Relaxed structures from a DFT study of the aqueous equilibrium [Cu(H2O)4]⁺ + C6H15NO3 ⇌ [Cu(C6H15NO3)(H2O)]⁺ + 3 H2O; ligand, in any protonation state: triethanolamine

They can include metastable forms and fragments. Learned potentials proposed many of the starting structures.

A dissolved species (6 C, 1 Cu, 17 H, 1 N and 4 O atoms, charge +1, singlet), relaxed in B3LYP-D4 in a continuum of water:
29
pbc="F F F"
Cu -0.419 -0.198 -1.458
N -0.095 0.124 0.632
C 1.304 -0.081 1.079
C 2.041 -1.256 0.447
O 2.53 -0.994 -0.876
C -0.996 -0.841 1.304
C -2.362 -0.949 0.648
O -2.181 -1.304 -0.733
C -0.513 1.523 0.887
C -0.097 2.464 -0.227
O -0.742 2.029 -1.436
H 1.317 -0.211 2.179
H 1.876 0.832 0.863
H 2.889 -1.521 1.099
H 1.396 -2.142 0.361
H -0.516 -1.829 1.277
H -1.134 -0.571 2.368
H -2.922 -0.003 0.712
H -2.943 -1.728 1.166
H -0.103 1.884 1.848
H -1.607 1.556 0.97
H -0.416 3.489 0.025
H 0.996 2.465 -0.369
O 0.807 -0.92 -2.93
H 3.156 -0.254 -0.848
H -3.021 -1.208 -1.206
H -0.373 2.511 -2.191
H 1.572 -1.074 -2.318
H 0.558 -1.792 -3.274

A dissolved species (6 C, 1 Cu, 19 H, 1 N and 5 O atoms, charge +1, singlet), relaxed in B3LYP-D4 in a continuum of water:
32
pbc="F F F"
Cu -0.774 -0.083 1.334
N 0.528 -0.631 -0.354
C 1.289 -1.727 0.296
C 1.838 -1.355 1.659
O 0.726 -1.089 2.532
C -0.295 -1.218 -1.441
C -1.109 -0.238 -2.266
O -1.893 0.614 -1.416
C 1.443 0.443 -0.838
C 1.269 1.775 -0.129
O 0.009 2.42 -0.368
H 2.125 -2.053 -0.35
H 0.61 -2.585 0.414
H 2.427 -2.199 2.052
H 2.489 -0.469 1.607
H -0.969 -1.951 -0.975
H 0.348 -1.771 -2.155
H -1.767 -0.823 -2.927
H -0.465 0.39 -2.902
H 1.316 0.583 -1.921
H 2.489 0.13 -0.693
H 1.398 1.631 0.958
H 2.061 2.461 -0.469
O -1.111 1.923 2.098
O -2.791 -0.655 0.838
H 1.034 -0.616 3.32
H -2.481 1.155 -1.967
H -0.653 1.787 -0.726
H -0.814 2.409 1.296
H -2.055 2.128 2.185
H -2.76 -0.214 -0.041
H -3.459 -0.174 1.349

A dissolved species (6 C, 1 Cu, 19 H, 1 N and 5 O atoms, charge +1, singlet), relaxed in B3LYP-D4 in a continuum of water:
32
pbc="F F F"
Cu -1.894 1.487 -1.387
N 0.768 -0.657 0.23
C 1.857 -1.31 -0.587
C 2.671 -0.349 -1.443
O 1.974 0.109 -2.59
C 1.323 0.064 1.427
C 0.421 1.158 1.967
O -0.824 0.632 2.437
C -0.278 -1.683 0.618
C -1.598 -1.508 -0.104
O -2.27 -0.296 0.234
H 1.366 -2.041 -1.243
H 2.505 -1.85 0.118
H 3.554 -0.906 -1.791
H 3.043 0.5 -0.841
H 2.261 0.544 1.122
H 1.554 -0.693 2.189
H 0.239 1.916 1.189
H 0.965 1.64 2.796
H -0.425 -1.626 1.702
H 0.127 -2.677 0.394
H -1.45 -1.519 -1.196
H -2.225 -2.377 0.158
O -0.021 1.363 -1.426
O -3.825 1.716 -1.582
H 0.335 0.1 -0.392
H 1.192 0.647 -2.278
H -1.316 1.347 2.87
H -1.926 0.039 1.091
H 0.369 2.179 -1.077
H -4.333 1.444 -0.799
H -4.14 2.607 -1.805

A dissolved species (6 C, 1 Cu, 15 H, 1 N and 3 O atoms, charge +1, singlet), relaxed in B3LYP-D4 in a continuum of water:
26
pbc="F F F"
Cu -0.678 -1.176 1.014
N 0.209 0.36 -0.308
C 0.163 1.602 0.478
C -1.083 1.695 1.346
O -1.129 0.544 2.216
C -0.659 0.378 -1.496
C -1.183 -1.004 -1.854
O -1.893 -1.539 -0.717
C 1.573 -0.118 -0.58
C 2.192 -0.821 0.62
O 1.337 -1.917 1.006
H 0.21 2.498 -0.171
H 1.046 1.631 1.131
H -1.038 2.614 1.951
H -1.999 1.724 0.734
H -1.517 1.032 -1.287
H -0.137 0.799 -2.377
H -1.868 -0.923 -2.713
H -0.363 -1.688 -2.124
H 2.241 0.708 -0.891
H 1.529 -0.831 -1.415
H 2.309 -0.133 1.473
H 3.186 -1.206 0.343
H 1.678 -2.321 1.819
H -2.158 -2.453 -0.903
H -1.966 0.545 2.705

A dissolved species with 12 outer waters (6 C, 1 Cu, 41 H, 1 N and 16 O atoms, charge +1, singlet), relaxed in B3LYP-D4 in a continuum of water:
65
pbc="F F F"
Cu 0.311 -0.173 -0.023
N 0.31 0.452 1.959
C 1.67 0.513 2.549
C 2.549 -0.713 2.334
O 2.828 -0.985 0.969
C -0.532 -0.508 2.714
C -1.858 -0.828 2.043
O -1.637 -1.314 0.719
C -0.289 1.811 1.976
C 0.192 2.688 0.834
O -0.19 2.08 -0.405
H 1.588 0.688 3.639
H 2.184 1.384 2.122
H 3.486 -0.54 2.892
H 2.088 -1.62 2.749
H 0.037 -1.44 2.826
H -0.734 -0.121 3.731
H -2.51 0.056 1.997
H -2.373 -1.59 2.652
H -0.076 2.311 2.938
H -1.379 1.716 1.894
H -0.274 3.682 0.932
H 1.285 2.82 0.854
O 0.839 -1.095 -1.755
H 3.242 -0.2 0.518
H -2.409 -1.05 0.148
H 0.33 2.481 -1.154
H 1.378 -1.87 -1.449
H 0.075 -1.516 -2.221
O 3.862 1.106 -0.364
H 4.841 1.058 -0.445
H 3.51 0.991 -1.274
O -4.294 2.397 1.56
H -3.767 2.373 0.733
H -4.721 1.514 1.589
O 2.573 0.716 -2.809
H 2.995 0.432 -3.633
H 1.931 0.005 -2.562
O -0.672 -3.698 -0.219
H 0.302 -3.588 -0.226
H -1.008 -2.886 0.232
O -3.77 -1.873 -3.03
H -2.835 -2.191 -2.981
H -3.812 -1.334 -3.835
O 1.28 3.071 -2.407
H 1.765 2.253 -2.678
H 0.748 3.323 -3.177
O 2.095 -3.097 -0.45
H 2.465 -2.397 0.153
H 2.843 -3.635 -0.748
O 6.644 0.979 -0.437
H 6.982 0.104 -0.686
H 7.052 1.586 -1.075
O -1.175 -2.684 -2.694
H -1.053 -3.175 -1.835
H -0.855 -3.285 -3.384
O -3.702 -0.438 -0.713
H -3.422 0.492 -0.895
H -3.783 -0.897 -1.586
O -2.839 2.146 -0.849
H -1.853 2.157 -0.728
H -3.029 2.744 -1.587
O -5.443 -0.203 1.381
H -4.866 -0.392 0.601
H -5.12 -0.794 2.077
